Relaxed crystal structures

LuScNi2P2 (P-3m1), relaxed in r2SCAN:
{"group": "P-3m1", "cell": {"a": 3.795, "c": 7.347}, "sites": [["Lu", "1a", 0, 0, 0], ["Sc", "1b", 0, 0, 0.5], ["Ni", "2d", "1/3", "2/3", 0.2592], ["P", "2d", "1/3", "2/3", 0.7435]]}

ScZr2P3 (P-3m1), relaxed in r2SCAN:
{"group": "P-3m1", "cell": {"a": 3.749, "c": 9.154}, "sites": [["Sc", "1a", 0, 0, 0], ["P", "1b", 0, 0, 0.5], ["Zr", "2d", "1/3", "2/3", 0.3383], ["P", "2d", "1/3", "2/3", 0.8335]]}

HfZrNi2P2 (P-3m1), relaxed in r2SCAN:
{"group": "P-3m1", "cell": {"a": 3.716, "c": 7.291}, "sites": [["Zr", "1a", 0, 0, 0], ["Hf", "1b", 0, 0, 0.5], ["Ni", "2d", "1/3", "2/3", 0.2557], ["P", "2d", "1/3", "2/3", 0.7498]]}

HfZrCu2P2 (P-3m1), relaxed in r2SCAN:
{"group": "P-3m1", "cell": {"a": 3.774, "c": 7.266}, "sites": [["Zr", "1a", 0, 0, 0], ["Hf", "1b", 0, 0, 0.5], ["Cu", "2d", "1/3", "2/3", 0.2548], ["P", "2d", "1/3", "2/3", 0.7475]]}

LaYNi2P2 (P-3m1), relaxed in r2SCAN:
{"group": "P-3m1", "cell": {"a": 3.937, "c": 8.008}, "sites": [["La", "1a", 0, 0, 0], ["Y", "1b", 0, 0, 0.5], ["Ni", "2d", "1/3", "2/3", 0.2584], ["P", "2d", "1/3", "2/3", 0.7338]]}

LaCeNi2P2 (P-3m1), relaxed in r2SCAN:
{"group": "P-3m1", "cell": {"a": 3.973, "c": 8.124}, "sites": [["La", "1a", 0, 0, 0], ["Ce", "1b", 0, 0, 0.5], ["Ni", "2d", "1/3", "2/3", 0.264], ["P", "2d", "1/3", "2/3", 0.7447]]}

CeYNi2P2 (P-3m1), relaxed in r2SCAN:
{"group": "P-3m1", "cell": {"a": 3.899, "c": 7.883}, "sites": [["Y", "1a", 0, 0, 0], ["Ce", "1b", 0, 0, 0.5], ["Ni", "2d", "1/3", "2/3", 0.2547], ["P", "2d", "1/3", "2/3", 0.7603]]}
